Relaxed structures from a DFT study of these cases:
- (cyclopentadienyl)tris(dimethylamido)hafnium adsorbed on a full inhibitor layer of butyltrihydroxysilane (bound by Si(nBu)(OH)3 + NH2* → SiC4H11O3* + NH3; 3.4 per nm²) on amorphous Si3N4 with 4.3 NH2 and 4.3 NH per nm²
- the reaction [C4H10O3Si]H* + HfCp(NMe2)3 → [C4H10O3Si]Hf(C5H5)(NMe2)2* + HNMe2 (HfCp(NMe2)3 = (cyclopentadienyl)tris(dimethylamido)hafnium) at a full inhibitor layer of butyltrihydroxysilane (bound by Si(nBu)(OH)3 + NH2* → SiC4H11O3* + NH3; 3.4 per nm²) on amorphous Si3N4 with 4.3 NH2 and 4.3 NH per nm²
- the reaction N-H* + HfCp(NMe2)3 → N-Hf(C5H5)(NMe2)2* + HNMe2 (HfCp(NMe2)3 = (cyclopentadienyl)tris(dimethylamido)hafnium) at a full inhibitor layer of butyltrihydroxysilane (bound by Si(nBu)(OH)3 + NH2* → SiC4H11O3* + NH3; 3.4 per nm²) on amorphous Si3N4 with 4.3 NH2 and 4.3 NH per nm²
- (cyclopentadienyl)tris(dimethylamido)hafnium adsorbed on a full inhibitor layer of butyltrihydroxysilane (bound by Si(nBu)(OH)3 + NH2* → SiC4H11O3* + NH3; 3.4 per nm²), less one molecule per cell, on amorphous Si3N4 with 4.3 NH2 and 4.3 NH per nm²
- the reaction [C4H10O3Si]H* + HfCp(NMe2)3 → [C4H10O3Si]Hf(C5H5)(NMe2)2* + HNMe2 (HfCp(NMe2)3 = (cyclopentadienyl)tris(dimethylamido)hafnium) at a full inhibitor layer of butyltrihydroxysilane (bound by Si(nBu)(OH)3 + NH2* → SiC4H11O3* + NH3; 3.4 per nm²), less one molecule per cell, on amorphous Si3N4 with 4.3 NH2 and 4.3 NH per nm²
- the reaction N-H* + HfCp(NMe2)3 → N-Hf(C5H5)(NMe2)2* + HNMe2 (HfCp(NMe2)3 = (cyclopentadienyl)tris(dimethylamido)hafnium) at a full inhibitor layer of butyltrihydroxysilane (bound by Si(nBu)(OH)3 + NH2* → SiC4H11O3* + NH3; 3.4 per nm²), less one molecule per cell, on amorphous Si3N4 with 4.3 NH2 and 4.3 NH per nm²

They can include metastable forms and reference structures, such as a clean host or a free molecule. Learned potentials proposed many of the starting structures, and made any amorphous part.

A slab (C23H78HfN46O9Si34), relaxed in r2SCAN+rVV10 with the first 39 atoms held:
191
Lattice="10.7284 0 0 0.5929 10.8538 0 0 0 30" pbc="T T F"
H 2.188 4.547 6
H 5.754 2.33 6.18
H 10.494 4.261 6.169
H 3.997 7.335 6.398
H 6.981 8.052 6.418
H 3.483 2.948 6.589
H 6.258 10.457 6.727
H 5.228 4.859 6.786
Si 1.007 4.577 6.898
H 1.956 8.568 7.009
H 10.335 1.802 7.178
N 3.734 6.919 7.282
Si 5.192 1.868 7.478
N 3.711 2.662 7.536
N 8.811 6.255 7.483
H 2.967 10.382 7.474
N 5.474 0.144 7.553
H 8.732 0.884 7.606
H 11.187 8.916 7.608
N 0.959 6.191 7.706
Si 7.428 7.49 7.714
N 8.138 0.096 7.828
Si 4.791 5.75 7.882
Si 2.231 7.385 7.867
N 10.335 8.554 8.019
N 1.193 3.546 8.275
Si 10.277 6.88 8.401
N 3.258 10.443 8.433
Si 10.619 2.415 8.501
N 6.178 6.616 8.522
Si 6.697 0.455 8.707
N 6.376 2.136 8.839
Si 2.889 3.427 8.774
Si 9.291 9.658 8.783
Si 8.696 4.95 8.914
N 7.897 8.588 8.904
N 9.094 3.269 8.985
N 3.942 4.813 9.137
N 2.371 7.853 9.543
Si 2.257 0.796 9.616
N 0.538 1.133 9.551
Si 3.48 9.264 9.632
Si 7.498 3.027 9.843
N 9.798 5.959 9.785
N 7.274 4.741 9.892
N 3.075 2.258 9.996
N 4.978 8.653 10.026
Si 6.642 8.924 10.034
Si 6.419 6.196 10.215
N 7.097 10.534 10.341
N 9.638 10.523 10.313
Si 3.922 5.085 10.822
N 3.401 10.556 10.821
Si 10.517 0.271 10.885
Si 1.965 7.051 11.091
N 7.003 7.599 11.103
N 5.001 6.282 11.231
N 2.296 5.332 11.273
Si 10.026 5.743 11.449
N 7.795 2.456 11.457
Si 8.415 10.352 11.517
Si 3.653 2.447 11.623
N 4.628 3.789 11.602
Si 4.742 7.94 11.625
N 0.956 9.68 11.603
N 11.109 7.052 11.724
N 10.51 4.111 11.823
N 4.729 1.264 12.243
N 3.04 7.958 12.167
N 10.485 1.352 12.252
Si 9.422 2.76 12.285
N 8.954 8.857 12.343
Si 4.37 10.706 12.269
Si 1.431 4.244 12.356
Si 10.623 8.558 12.38
H 5.111 4.001 12.475
N 8.726 6.036 12.514
Si 7.907 7.512 12.537
Si 6.45 1.775 12.563
N 2.206 2.697 12.566
N 5.251 9.274 12.637
Si 2.136 9.357 12.812
N 7.376 0.386 12.902
Si 1.259 1.402 13.214
H 8.537 5.331 13.218
N 2.92 10.817 13.335
H 5.38 9.117 13.632
H 7.853 10.687 13.748
N 6.196 2.913 13.797
O 1.396 4.952 13.839
H 3.326 6.898 13.773
N 9.034 3.182 13.922
O 7.051 7.522 13.912
N 0.853 8.759 13.86
H 6.958 3.466 14.161
H 5.394 2.873 14.409
H 9.843 3.561 14.402
H 8.683 2.409 14.481
H 1.006 7.983 14.495
O 3.492 6.459 14.636
O 0.83 1.767 14.746
H 10.798 9.953 14.883
Si 2.44 5.266 15.054
H 2.873 3.118 15.357
O 3.369 3.946 15.367
Si 7.08 8.113 15.442
O 7.717 9.617 15.462
O 10.44 10.651 15.502
H 4.886 7.636 15.561
H 8.646 9.824 15.655
O 5.504 8.339 15.825
H 2.841 10.608 15.8
Si 0.305 0.816 16
H 8.94 6.662 15.982
H 4.429 1.694 16.205
H 0.649 6.437 16.249
H 5.953 0.788 16.317
H 5.879 3.829 16.526
C 1.438 5.73 16.539
C 8.016 6.929 16.517
O 2.219 10.835 16.502
H 7.279 2.742 16.62
H 7.442 5.994 16.582
H 2.826 8.089 16.652
H 0.903 4.819 16.839
C 5.145 1.236 16.91
H 9.575 2.505 17.004
C 6.474 3.205 17.215
H 4.628 0.414 17.413
C 10.412 1.89 17.358
H 0.493 2.591 17.6
C 2.406 7.822 17.627
C 2.239 6.31 17.718
H 1.416 8.294 17.665
H 3.232 5.843 17.772
N 5.667 2.195 17.864
C 8.362 7.433 17.922
H 8.935 8.367 17.852
H 6.937 3.857 17.959
H 2.725 3.577 18.104
H 10.068 6.156 18.183
H 2.544 0.92 18.353
H 9.081 0.585 18.464
H 7.441 7.69 18.462
C 10.013 1.138 18.635
H 1.744 6.063 18.664
C 9.163 6.423 18.738
H 4.301 7.965 18.667
C 3.292 8.382 18.73
H 3.375 9.467 18.652
H 8.586 5.495 18.834
H 7.176 10.574 18.823
H 0.05 0.391 18.88
C 2.745 3.03 19.036
C 2.676 1.619 19.165
H 5.057 5.231 19.305
H 9.036 2.778 19.627
H 2.888 8.14 19.719
C 9.85 2.072 19.831
Hf 5.035 2.26 19.797
H 10.768 2.662 19.935
H 6.638 5.777 19.87
H 6.317 9.449 19.899
C 7.005 10.311 19.869
H 10.153 7.85 20.036
C 9.543 6.945 20.117
C 5.739 5.214 20.161
C 2.9 3.58 20.327
H 7.964 9.968 20.29
C 2.781 1.303 20.539
N 6.069 3.857 20.54
N 5.881 0.586 20.604
H 2.996 4.628 20.567
H 10.114 6.204 20.681
H 8.655 7.199 20.702
H 2.77 0.308 20.961
H 5.26 5.774 20.982
H 8.608 0.819 21.092
C 9.577 1.322 21.127
H 10.35 0.569 21.305
C 2.927 2.511 21.257
H 7.962 4.325 21.355
C 7.017 3.834 21.633
H 7.249 2.806 21.916
C 5.684 0.253 21.999
H 9.572 1.997 21.985
H 5.613 10.235 22.127
H 3.039 2.61 22.328
H 6.638 0.011 22.492
H 5.242 1.092 22.545
H 6.629 4.359 22.522

A slab (C12H55N43O9Si34), relaxed in r2SCAN+rVV10 with the first 39 atoms held:
153
Lattice="10.7284 0 0 0.5929 10.8538 0 0 0 27.5" pbc="T T F"
H 2.188 4.547 6
H 5.754 2.33 6.18
H 10.494 4.261 6.169
H 3.997 7.335 6.398
H 6.981 8.052 6.417
H 3.483 2.948 6.589
H 6.258 10.457 6.727
H 5.228 4.859 6.786
Si 1.007 4.577 6.898
H 1.956 8.568 7.009
H 10.335 1.802 7.178
N 3.734 6.919 7.282
Si 5.192 1.868 7.478
N 3.711 2.662 7.536
N 8.811 6.255 7.483
H 2.967 10.382 7.474
N 5.474 0.144 7.553
H 8.732 0.884 7.605
H 11.187 8.916 7.608
N 0.959 6.191 7.706
Si 7.428 7.49 7.714
N 8.138 0.096 7.828
Si 4.791 5.75 7.882
Si 2.231 7.385 7.867
N 10.335 8.554 8.019
N 1.193 3.546 8.275
Si 10.277 6.88 8.401
N 3.258 10.443 8.433
Si 10.619 2.415 8.501
N 6.178 6.616 8.522
Si 6.697 0.455 8.707
N 6.376 2.136 8.839
Si 2.889 3.427 8.774
Si 9.291 9.658 8.783
Si 8.696 4.95 8.914
N 7.897 8.588 8.904
N 9.094 3.269 8.985
N 3.942 4.813 9.137
N 2.371 7.853 9.543
Si 2.258 0.796 9.616
N 0.539 1.136 9.553
Si 3.481 9.264 9.633
Si 7.498 3.027 9.845
N 9.798 5.96 9.785
N 7.273 4.741 9.891
N 3.079 2.258 9.995
N 4.979 8.652 10.027
Si 6.642 8.923 10.034
Si 6.419 6.197 10.216
N 7.097 10.535 10.34
N 9.639 10.527 10.311
Si 3.922 5.084 10.822
N 3.402 10.556 10.82
Si 10.517 0.273 10.887
Si 1.965 7.049 11.09
N 7.001 7.6 11.107
N 5.001 6.28 11.232
N 2.296 5.33 11.27
Si 10.025 5.743 11.449
N 7.791 2.462 11.462
Si 8.416 10.355 11.515
Si 3.653 2.444 11.623
N 4.628 3.788 11.606
Si 4.74 7.939 11.626
N 0.956 9.681 11.601
N 11.109 7.051 11.721
N 10.509 4.111 11.822
N 4.728 1.263 12.246
N 3.039 7.956 12.166
N 10.482 1.352 12.257
Si 9.42 2.761 12.286
N 8.956 8.859 12.338
Si 4.369 10.705 12.271
Si 1.431 4.239 12.352
Si 10.624 8.558 12.377
H 5.101 4.01 12.479
N 8.726 6.038 12.513
Si 7.91 7.516 12.54
Si 6.448 1.775 12.573
N 2.202 2.691 12.56
N 5.248 9.272 12.641
Si 2.136 9.355 12.811
N 7.378 0.389 12.898
Si 1.259 1.4 13.22
H 8.544 5.336 13.221
N 2.917 10.815 13.334
H 5.344 9.113 13.641
H 7.843 10.688 13.742
N 6.198 2.885 13.832
O 1.404 4.938 13.838
H 3.298 6.894 13.794
N 9.034 3.188 13.922
O 7.074 7.531 13.928
N 0.854 8.751 13.857
H 6.939 3.48 14.169
H 5.357 2.914 14.39
H 9.849 3.558 14.4
H 8.672 2.422 14.481
H 1.009 7.97 14.485
O 3.456 6.47 14.665
O 0.834 1.764 14.755
H 10.831 9.936 14.884
Si 2.444 5.235 15.061
O 3.427 3.945 15.332
H 2.954 3.112 15.439
Si 7.056 8.188 15.43
O 7.676 9.701 15.415
H 4.866 7.68 15.541
O 10.479 10.63 15.512
H 8.605 9.896 15.622
O 5.467 8.411 15.761
H 2.878 10.597 15.923
Si 0.325 0.815 16.013
H 8.805 6.613 16.048
H 0.56 6.249 16.238
C 1.403 5.615 16.545
O 1.649 0.042 16.583
C 7.982 7.086 16.601
H 2.724 8.035 16.674
H 0.945 4.661 16.835
H 7.324 6.262 16.905
H 9.557 2.494 16.98
C 10.345 1.84 17.372
H 1.211 8.194 17.536
H 9.26 8.566 17.524
C 2.223 7.776 17.613
C 2.122 6.26 17.74
H 0.4 2.502 17.759
C 8.536 7.803 17.838
H 3.127 5.835 17.857
H 8.989 0.334 18.127
H 9.975 6.279 18.296
H 7.734 8.349 18.349
C 9.786 0.979 18.514
H 1.59 6.023 18.668
H 2.984 9.502 18.671
C 9.214 6.862 18.827
H 3.989 8.059 18.832
C 2.958 8.418 18.778
H 10.568 0.305 18.883
H 8.479 6.139 19.196
H 8.463 2.475 19.303
H 10.6 8.316 19.64
C 9.242 1.8 19.676
H 2.473 8.175 19.728
C 9.85 7.604 19.994
H 10.04 2.44 20.068
H 7.869 0.296 20.419
H 9.101 8.169 20.554
H 10.341 6.92 20.688
C 8.682 0.925 20.79
H 9.453 0.263 21.192
H 8.291 1.523 21.615

A slab (C12H55N43O9Si34), relaxed in r2SCAN+rVV10 with the first 39 atoms held:
153
Lattice="10.7284 0 0 0.5929 10.8538 0 0 0 27.5" pbc="T T F"
H 2.188 4.547 6
H 5.754 2.33 6.18
H 10.494 4.261 6.169
H 3.997 7.335 6.398
H 6.981 8.052 6.417
H 3.483 2.948 6.589
H 6.258 10.457 6.727
H 5.228 4.859 6.786
Si 1.007 4.577 6.898
H 1.956 8.568 7.009
H 10.335 1.802 7.178
N 3.734 6.919 7.282
Si 5.192 1.868 7.478
N 3.711 2.662 7.536
N 8.811 6.255 7.483
H 2.967 10.382 7.474
N 5.474 0.144 7.553
H 8.732 0.884 7.605
H 11.187 8.916 7.608
N 0.959 6.191 7.706
Si 7.428 7.49 7.714
N 8.138 0.096 7.828
Si 4.791 5.75 7.882
Si 2.231 7.385 7.867
N 10.335 8.554 8.019
N 1.193 3.546 8.275
Si 10.277 6.88 8.401
N 3.258 10.443 8.433
Si 10.619 2.415 8.501
N 6.178 6.616 8.522
Si 6.697 0.455 8.707
N 6.376 2.136 8.839
Si 2.889 3.427 8.774
Si 9.291 9.658 8.783
Si 8.696 4.95 8.914
N 7.897 8.588 8.904
N 9.094 3.269 8.985
N 3.942 4.813 9.137
N 2.371 7.853 9.543
Si 2.258 0.796 9.616
N 0.539 1.136 9.555
Si 3.48 9.264 9.633
Si 7.498 3.027 9.846
N 9.798 5.96 9.785
N 7.274 4.741 9.893
N 3.08 2.258 9.994
N 4.978 8.651 10.025
Si 6.641 8.923 10.033
Si 6.419 6.196 10.214
N 7.097 10.534 10.34
N 9.639 10.527 10.312
Si 3.922 5.084 10.822
N 3.403 10.556 10.82
Si 10.518 0.272 10.889
Si 1.965 7.051 11.091
N 7.004 7.597 11.1
N 5.001 6.281 11.232
N 2.295 5.331 11.27
Si 10.026 5.743 11.449
N 7.791 2.46 11.464
Si 8.415 10.352 11.515
Si 3.655 2.444 11.622
N 4.63 3.789 11.605
Si 4.738 7.938 11.625
N 0.957 9.68 11.601
N 11.109 7.052 11.725
N 10.508 4.108 11.816
N 4.729 1.263 12.244
N 3.038 7.958 12.168
N 10.485 1.351 12.26
Si 9.422 2.759 12.286
Si 1.43 4.238 12.349
N 8.954 8.856 12.338
Si 4.369 10.706 12.27
Si 10.623 8.559 12.381
H 5.1 4.01 12.48
N 8.727 6.037 12.514
Si 7.907 7.512 12.533
Si 6.448 1.772 12.574
N 2.205 2.693 12.559
N 5.25 9.274 12.633
Si 2.135 9.357 12.813
N 7.377 0.385 12.902
Si 1.264 1.402 13.222
H 8.533 5.327 13.211
N 2.919 10.816 13.334
H 5.397 9.117 13.625
H 7.851 10.683 13.747
N 6.193 2.882 13.833
O 1.389 4.937 13.832
H 3.311 6.878 13.793
N 9.037 3.19 13.921
O 7.046 7.531 13.904
N 0.85 8.764 13.862
H 6.936 3.468 14.181
H 5.363 2.88 14.407
H 9.852 3.564 14.395
H 8.681 2.423 14.485
H 1 7.991 14.5
O 3.483 6.425 14.646
O 0.848 1.774 14.757
H 10.834 9.976 14.911
Si 2.405 5.257 15.069
O 3.328 3.947 15.428
Si 7.102 8.109 15.439
O 7.699 9.632 15.447
H 2.83 3.125 15.505
H 4.923 7.579 15.577
O 10.498 10.66 15.555
H 8.62 9.843 15.666
H 8.811 6.432 15.776
O 5.531 8.282 15.855
H 2.889 10.596 15.923
Si 0.353 0.843 16.037
H 0.552 6.447 16.137
C 1.324 5.75 16.49
C 8.123 6.941 16.466
O 1.685 0.073 16.591
H 2.885 8.008 16.64
H 0.772 4.84 16.765
H 9.908 2.784 16.919
H 7.465 6.155 16.856
H 9.597 8.337 17.221
C 10.426 1.932 17.38
H 1.373 8.369 17.439
C 8.91 7.577 17.616
C 2.321 7.833 17.562
C 2.031 6.345 17.715
H 1.592 2.912 17.814
H 9.653 1.386 17.932
H 2.966 5.805 17.913
H 9.547 6.82 18.09
H 7.405 8.995 18.224
C 0.767 2.434 18.359
H 1.411 6.204 18.608
H 3.241 9.481 18.619
C 8.027 8.217 18.68
C 3.087 8.41 18.743
H 4.067 7.936 18.839
H 1.217 1.576 18.868
H 10.572 4.304 18.877
H 7.332 7.466 19.071
C 0.224 3.414 19.392
H 9.517 9.59 19.446
H 2.543 8.248 19.678
C 8.846 8.811 19.818
H 10.089 2.965 19.894
H 2.151 4.246 19.942
H 9.463 8.046 20.296
C 1.27 3.815 20.423
H 8.209 9.254 20.585
H 1.6 2.947 20.998
H 0.881 4.553 21.128

A slab (C23H78HfN46O9Si34), relaxed in r2SCAN+rVV10 with the first 39 atoms held:
191
Lattice="10.7284 0 0 0.5929 10.8538 0 0 0 30" pbc="T T F"
H 2.188 4.547 6
H 5.754 2.33 6.18
H 10.494 4.261 6.169
H 3.997 7.335 6.398
H 6.981 8.052 6.418
H 3.483 2.948 6.589
H 6.258 10.457 6.727
H 5.228 4.859 6.786
Si 1.007 4.577 6.898
H 1.956 8.568 7.009
H 10.335 1.802 7.178
N 3.734 6.919 7.282
Si 5.192 1.868 7.478
N 3.711 2.662 7.536
N 8.811 6.255 7.483
H 2.967 10.382 7.474
N 5.474 0.144 7.553
H 8.732 0.884 7.606
H 11.187 8.916 7.608
N 0.959 6.191 7.706
Si 7.428 7.49 7.714
N 8.138 0.096 7.828
Si 4.791 5.75 7.882
Si 2.231 7.385 7.867
N 10.335 8.554 8.019
N 1.193 3.546 8.275
Si 10.277 6.88 8.401
N 3.258 10.443 8.433
Si 10.619 2.415 8.501
N 6.178 6.616 8.522
Si 6.697 0.455 8.707
N 6.376 2.136 8.839
Si 2.889 3.427 8.774
Si 9.291 9.658 8.783
Si 8.696 4.95 8.914
N 7.897 8.588 8.904
N 9.094 3.269 8.985
N 3.942 4.813 9.137
N 2.371 7.853 9.543
Si 2.279 0.798 9.621
N 0.563 1.16 9.56
Si 3.492 9.256 9.629
N 9.777 5.99 9.773
Si 7.483 3.019 9.878
N 7.281 4.745 9.909
N 3.088 2.273 10.018
N 4.987 8.623 9.987
Si 6.634 8.937 10.02
Si 6.412 6.193 10.218
N 7.095 10.539 10.335
N 9.643 10.592 10.281
Si 3.934 5.058 10.827
N 3.454 10.557 10.808
Si 10.524 0.308 10.877
Si 2.012 7.046 11.085
N 5.004 6.256 11.233
N 6.919 7.637 11.172
N 2.325 5.322 11.307
Si 10.056 5.752 11.412
N 7.758 2.45 11.503
N 0.99 9.701 11.517
Si 8.431 10.369 11.477
Si 3.675 2.43 11.649
N 4.659 3.776 11.647
N 10.52 4.083 11.649
Si 4.815 7.932 11.624
N 0.424 7.049 11.697
N 3.087 7.983 12.121
Si 9.402 2.803 12.235
N 9.013 8.844 12.191
N 4.746 1.261 12.291
N 10.473 1.373 12.277
Si 1.376 4.229 12.308
Si 10.672 8.577 12.309
Si 4.394 10.702 12.273
H 5.027 4.102 12.535
N 8.774 6.057 12.5
Si 7.97 7.54 12.517
N 2.209 2.705 12.611
N 5.217 9.261 12.69
Si 2.164 9.368 12.735
Si 6.471 1.729 12.789
N 7.356 0.277 12.913
H 8.522 5.245 13.078
Si 1.244 1.385 13.244
H 6.088 9.351 13.192
N 2.924 10.821 13.286
N 8.991 3.435 13.754
O 1.099 4.904 13.783
N 0.884 8.797 13.779
H 8.135 10.643 13.788
H 3.052 7.012 13.855
O 7.292 7.731 13.997
H 8.105 3.157 14.189
H 3.018 3.421 14.193
N 6.342 2.509 14.297
H 5.539 3.137 14.261
H 5.457 5.117 14.319
H 9.753 3.565 14.405
H 9.706 6.562 14.44
H 1.054 8.017 14.405
O 0.888 1.607 14.825
O 3.332 4.127 14.79
O 2.78 6.756 14.758
H 3.711 1.22 14.913
H 7.125 5.187 14.9
Si 2.162 5.264 14.985
H 11.062 9.776 15.009
C 6.086 5.369 15.187
O 9.632 7.179 15.183
H 3.037 10.255 15.202
H 5.948 6.436 15.332
H 5.85 0.622 15.4
H 8.855 1.595 15.362
Si 8.205 7.978 15.364
O 8.392 9.6 15.408
H 9.279 9.975 15.654
O 10.794 10.397 15.763
C 4.088 1.489 15.898
H 4.248 2.578 15.879
Si 0.767 0.506 16.073
H 8.98 4.198 16.137
H 5.398 9.553 16.089
O 2.644 10.339 16.086
N 5.312 0.75 16.256
C 8.665 1.984 16.346
N 5.712 4.634 16.377
H 10.999 5.015 16.488
H 4.142 6.027 16.465
H 3.334 1.295 16.645
C 1.335 5.221 16.642
C 8.738 3.342 16.745
Hf 6.346 2.729 16.795
C 5.682 10.28 16.856
H 7.493 6.322 17.025
C 7.502 7.416 16.985
C 4.698 5.363 17.127
H 0.874 7.279 17.111
H 6.458 7.721 17.09
H 1.726 4.343 17.172
H 6.599 9.954 17.338
H 8.115 0.158 17.482
C 8.274 1.224 17.47
C 1.485 6.467 17.522
H 2.514 6.837 17.497
H 3.997 4.685 17.615
H 4.875 10.316 17.58
C 0.755 1.34 17.719
H 1.71 1.87 17.82
H 10.715 2.11 17.782
H 5.135 6.005 17.906
C 8.403 3.407 18.117
H 9.332 7.561 18.142
H 8.413 9.045 18.108
C 8.309 7.955 18.173
H 3.902 1.044 18.508
N 5.223 2.695 18.549
C 8.112 2.1 18.562
H 8.378 4.308 18.711
H 11.012 10.606 18.733
C 0.606 0.342 18.874
H 2.025 10.474 18.853
H 10.777 5.903 19.03
C 1.102 6.209 18.974
H 6.245 4.462 19.12
C 4.3 1.79 19.188
H 1.681 5.355 19.346
C 5.594 3.695 19.537
C 7.664 7.612 19.512
H 6.625 7.962 19.501
H 0.764 8.282 19.516
H 7.79 1.823 19.554
H 3.441 2.339 19.604
H 7.611 6.521 19.617
H 2.402 7.716 19.82
H 4.701 4.215 19.916
C 1.348 7.424 19.856
H 4.765 1.253 20.034
C 0.551 1.016 20.239
H 10.445 1.726 20.247
H 1.458 1.614 20.381
H 6.103 3.248 20.408
H 8.444 9.305 20.612
H 9.428 7.849 20.75
C 8.401 8.215 20.698
H 1.091 7.235 20.9
H 10.813 10.283 21.271
C 0.404 0.021 21.381
H 1.836 10.174 21.4
H 7.911 7.976 21.643
H 0.364 0.521 22.35

A slab (C21H71HfN45O9Si34), relaxed in r2SCAN+rVV10 with the first 39 atoms held:
181
Lattice="10.7284 0 0 0.5929 10.8538 0 0 0 30" pbc="T T F"
H 2.188 4.547 6
H 5.754 2.33 6.18
H 10.494 4.261 6.169
H 3.997 7.335 6.398
H 6.981 8.052 6.418
H 3.483 2.948 6.589
H 6.258 10.457 6.727
H 5.228 4.859 6.786
Si 1.007 4.577 6.898
H 1.956 8.568 7.009
H 10.335 1.802 7.178
N 3.734 6.919 7.282
Si 5.192 1.868 7.478
N 3.711 2.662 7.536
N 8.811 6.255 7.483
H 2.967 10.382 7.474
N 5.474 0.144 7.553
H 8.732 0.884 7.606
H 11.187 8.916 7.608
N 0.959 6.191 7.706
Si 7.428 7.49 7.714
N 8.138 0.096 7.828
Si 4.791 5.75 7.882
Si 2.231 7.385 7.867
N 10.335 8.554 8.019
N 1.193 3.546 8.275
Si 10.277 6.88 8.401
N 3.258 10.443 8.433
Si 10.619 2.415 8.501
N 6.178 6.616 8.522
Si 6.697 0.455 8.707
N 6.376 2.136 8.839
Si 2.889 3.427 8.774
Si 9.291 9.658 8.783
Si 8.696 4.95 8.914
N 7.897 8.588 8.904
N 9.094 3.269 8.985
N 3.942 4.813 9.137
N 2.371 7.853 9.543
Si 2.28 0.798 9.621
N 0.563 1.16 9.568
Si 3.488 9.257 9.631
N 9.779 5.989 9.776
Si 7.478 3.023 9.866
N 7.281 4.747 9.908
N 3.107 2.264 9.997
N 4.984 8.627 9.991
Si 6.633 8.938 10.023
Si 6.413 6.197 10.217
N 7.106 10.539 10.335
N 9.655 10.574 10.283
Si 3.934 5.062 10.828
N 3.44 10.554 10.813
Si 10.528 0.301 10.889
Si 2.007 7.047 11.092
N 5.006 6.259 11.235
N 6.93 7.634 11.163
N 2.324 5.324 11.311
Si 10.052 5.756 11.42
N 7.742 2.452 11.492
Si 8.443 10.354 11.478
Si 3.669 2.436 11.631
N 4.664 3.778 11.64
Si 4.801 7.933 11.624
N 0.989 9.706 11.567
N 10.514 4.091 11.667
N 0.421 7.049 11.711
N 3.082 7.976 12.132
N 4.744 1.255 12.244
Si 9.398 2.804 12.228
N 9.018 8.84 12.209
N 10.458 1.375 12.282
Si 1.387 4.218 12.314
Si 10.676 8.571 12.342
Si 4.386 10.704 12.275
N 2.198 2.692 12.54
H 5.043 4.091 12.527
N 8.77 6.066 12.513
Si 7.96 7.546 12.519
Si 6.453 1.7 12.702
N 5.222 9.268 12.667
Si 2.172 9.358 12.775
N 7.376 0.291 12.899
H 8.497 5.246 13.068
Si 1.254 1.41 13.219
H 5.995 9.29 13.316
N 2.923 10.832 13.303
N 8.961 3.453 13.739
O 1.12 4.86 13.805
N 0.898 8.763 13.821
H 8.127 10.665 13.785
H 3.101 6.815 13.927
O 7.267 7.746 13.996
N 6.205 2.497 14.209
H 5.232 2.831 14.186
H 8.109 3.159 14.195
H 9.719 3.621 14.388
H 9.625 6.517 14.447
H 1.062 7.964 14.425
H 5.04 5.15 14.483
O 0.911 1.738 14.789
O 2.89 6.544 14.836
H 6.741 5.371 14.91
Si 2.088 5.148 15.098
H 11.236 9.827 15.08
H 2.702 3.026 15.153
O 3.142 3.885 15.169
O 9.527 7.051 15.25
H 3.243 10.604 15.231
C 5.718 5.432 15.299
O 8.553 9.592 15.316
Si 8.189 8.003 15.356
H 9.085 1.707 15.46
H 5.508 6.478 15.525
H 9.419 9.941 15.628
O 10.995 10.459 15.83
Si 0.881 0.689 16.091
O 2.894 10.742 16.129
H 6.45 10.718 16.072
H 8.9 4.331 16.192
Hf 6.271 2.722 16.333
C 8.669 2.098 16.373
N 5.563 4.598 16.48
H 10.803 5.226 16.497
C 1.146 5.327 16.686
C 8.59 3.466 16.758
H 4.938 10.281 16.89
C 5.259 0.022 16.976
H 7.187 6.546 17.044
H 0.812 7.438 17.009
C 7.356 7.624 16.958
H 6.369 8.1 16.988
N 4.939 1.427 17.158
H 1.417 4.47 17.314
H 8.022 0.249 17.402
C 8.122 1.322 17.412
H 3.717 5.03 17.44
H 2.439 6.939 17.388
C 1.393 6.628 17.465
C 4.8 5.155 17.57
C 0.732 1.597 17.686
H 10.668 2.345 17.667
H 4.997 6.227 17.7
H 1.671 2.15 17.801
H 6.437 10.48 17.825
C 7.974 3.518 18.028
H 8.421 9.167 18.051
H 9.159 7.586 18.161
C 8.191 8.101 18.153
H 3.322 0.974 18.413
C 4.208 1.619 18.389
C 7.672 2.195 18.425
H 3.875 2.654 18.496
H 5.066 4.662 18.513
H 7.741 4.419 18.575
H 10.326 0.106 18.756
C 0.538 0.657 18.879
C 1.029 6.497 18.939
H 1.923 10.752 18.896
H 10.716 6.166 19.033
H 4.815 1.361 19.276
H 7.173 1.903 19.338
H 0.603 8.589 19.314
H 1.637 5.697 19.381
H 6.494 8.351 19.441
C 7.485 7.882 19.486
H 7.305 6.809 19.627
H 2.278 8.134 19.608
C 1.243 7.794 19.705
C 0.514 1.391 20.213
H 10.444 2.142 20.187
H 1.453 1.944 20.334
H 8.436 9.515 20.539
H 9.25 7.966 20.742
C 8.27 8.441 20.663
H 1.026 7.684 20.77
H 10.688 10.757 21.296
C 0.309 0.449 21.392
H 1.703 10.562 21.444
H 7.746 8.292 21.608
H 0.288 0.987 22.342
